Relaxed surfaces of Rh2SnAs (Pmn21)

Miller indices refer to the conventional cell with roughly a = 3.7 Å, b = 5.8 Å, c = 6.4 Å. A slab's termination, or an adsorbate's site, needn't be the most stable one. Unless it was free, the lattice is the bulk crystal's, which may come from another functional.

A (011) slab (6 As, 12 Rh and 6 Sn atoms), relaxed in r2SCAN with the first 10 atoms held:
24
Lattice="3.6973 0 0 0 8.5731 0 0 0 26.2049" pbc="T T F"
Sn 1.849 7.634 10.494
As 0 1.358 11.44
Rh 1.849 3.044 12.166
Sn 0 4.897 12.186
Rh 0 7.492 12.342
Rh 0 1.208 13.902
Rh 1.849 5.603 14.02
As 1.849 8.068 14.085
Sn 1.849 2.974 14.765
As 0 5.271 15.71
As 0 5.809 7.297
Sn 0 0.888 7.878
Rh 1.849 7.422 7.892
Rh 0 3.502 8.309
Rh 1.849 1.651 9.725
Rh 0 5.911 9.675
As 1.849 4.109 9.772
Rh 1.849 6.955 16.423
Sn 0 0.263 16.525
Rh 0 2.88 16.616
Rh 0 5.197 18.114
Rh 1.849 1.08 18.156
As 1.849 3.5 18.293
Sn 1.849 7.113 19.053

A (101) slab (8 As, 16 Rh and 8 Sn atoms), relaxed in r2SCAN with the first 12 atoms held:
32
Lattice="5.7918 0 0 0 7.3227 0 0 0 26.0424" pbc="T T F"
Rh 1.528 1.011 11.257
Rh 4.264 4.672 11.257
Rh 4.224 1.558 11.577
Rh 1.567 5.22 11.577
Sn 0.301 3.118 12.49
Sn 5.491 6.78 12.49
As 2.55 1.274 13.553
As 3.242 4.936 13.553
Rh 4.264 2.805 14.448
Rh 1.528 6.467 14.448
Rh 1.567 3.353 14.769
Rh 4.224 7.014 14.769
As 3.254 1.279 7.361
As 2.538 4.94 7.361
Rh 1.537 2.792 8.269
Rh 4.255 6.453 8.269
Rh 4.158 3.437 8.47
Rh 1.634 7.099 8.47
Sn 5.454 1.282 9.234
Sn 0.337 4.943 9.234
As 2.595 3.125 10.394
As 3.197 6.786 10.394
Sn 0.291 1.249 15.639
Sn 5.501 4.91 15.639
As 3.235 3.091 16.831
As 2.556 6.753 16.831
Rh 4.331 0.944 17.592
Rh 1.46 4.606 17.592
Rh 1.56 1.576 17.821
Rh 4.232 5.237 17.821
Sn 5.425 3.073 18.796
Sn 0.367 6.735 18.796

A (001) slab (6 As, 12 Rh and 6 Sn atoms), relaxed in r2SCAN with the first 12 atoms held:
24
Lattice="3.6973 0 0 0 5.7918 0 0 0 32.2476" pbc="T T F"
Rh 1.849 4.224 11.684
As 0 2.55 12.436
Sn 1.849 0.301 13.491
Rh 0 4.264 14.209
Rh 0 1.567 14.844
As 1.849 3.242 15.596
Sn 0 5.491 16.651
Rh 1.849 1.528 17.37
Rh 1.849 4.224 18.004
As 0 2.55 18.757
Sn 1.849 0.301 19.812
Rh 0 4.264 20.53
Sn 1.849 0.336 7.285
Rh 0 4.345 8.018
Rh 0 1.638 8.582
As 1.849 3.223 9.249
Sn 0 5.519 10.359
Rh 1.849 1.537 11.063
Rh 0 1.574 21.131
As 1.849 3.254 21.894
Sn 0 5.564 23.026
Rh 1.849 1.588 23.65
Rh 1.849 4.179 24.185
As 0 2.572 24.934

A (120) slab (10 As, 20 Rh and 10 Sn atoms), relaxed in r2SCAN:
40
Lattice="6.3208 0 0 0 9.3928 0 0 0 25.1435" pbc="T T F"
Sn 3.783 3.414 7.213
As 5.717 8.139 7.244
Rh 5.074 5.792 7.522
Rh 4.439 0.84 7.766
Sn 0.645 4.425 8.544
Rh 1.165 7.109 8.534
Rh 1.976 2.155 8.845
As 2.609 9.087 8.826
As 5.924 1.529 9.458
Sn 3.524 6.07 9.46
Rh 4.997 8.222 9.588
Rh 4.479 3.492 9.846
Rh 1.238 0.323 10.833
Rh 1.852 4.797 10.951
Sn 0.514 7.099 11.071
As 2.659 2.414 11.16
As 5.82 4.281 11.721
Sn 3.68 8.919 11.728
Rh 5.035 1.758 11.921
Rh 4.395 6.328 12.033
Rh 1.234 3.198 13.111
Rh 1.875 7.768 13.222
Sn 0.519 0.607 13.415
As 2.66 5.246 13.422
As 5.819 7.113 13.983
Sn 3.674 2.428 14.073
Rh 5.013 4.73 14.193
Rh 4.399 9.203 14.311
Rh 1.318 6.035 15.298
Rh 1.837 1.305 15.556
Sn 0.364 3.457 15.683
As 2.763 7.998 15.686
As 5.769 0.44 16.318
Rh 5.137 7.372 16.298
Rh 4.325 2.418 16.61
Sn 3.805 5.102 16.6
Rh 1.278 8.687 17.377
Rh 1.914 3.735 17.622
As 2.556 1.388 17.9
Sn 0.623 6.113 17.931

A (111) slab (8 As, 16 Rh and 8 Sn atoms), relaxed in r2SCAN with the first 14 atoms held:
32
Lattice="6.8713 0 0 1.9894 7.0473 0 0 0 25.2591" pbc="T T F"
As 5.042 1.841 10.888
Rh 3.186 0.151 11.178
As 6.62 5.2 11.221
Sn 2.639 6.3 11.375
Rh 4.214 4.234 11.478
Sn 2.152 2.633 11.666
Rh 6.487 3.023 12.499
Rh 5.459 0.078 12.76
As 3.053 0.463 13.683
As 4.63 3.822 14.016
Rh 3.186 5.82 13.974
Sn 7.521 4.922 14.171
Rh 2.224 2.856 14.273
Sn 7.034 1.255 14.461
Rh 2.209 2.725 7.547
As 6.868 3.218 8.185
Sn 2.587 0.418 8.478
Rh 5.059 1.475 8.544
As 8.522 6.555 8.461
Sn 4.046 4.026 8.758
Rh 6.202 5.527 8.822
Rh 1.59 4.38 9.784
Rh 0.619 1.47 9.917
Rh 4.441 1.701 15.435
Rh 5.473 5.744 15.556
As 3.055 6.128 16.473
Rh 8.098 4.464 16.691
As 2.517 2.496 16.798
Rh 7.115 1.515 16.965
Sn 5.599 3.591 17.004
Sn 7.161 6.843 17.401
Rh 2.674 0.362 17.654
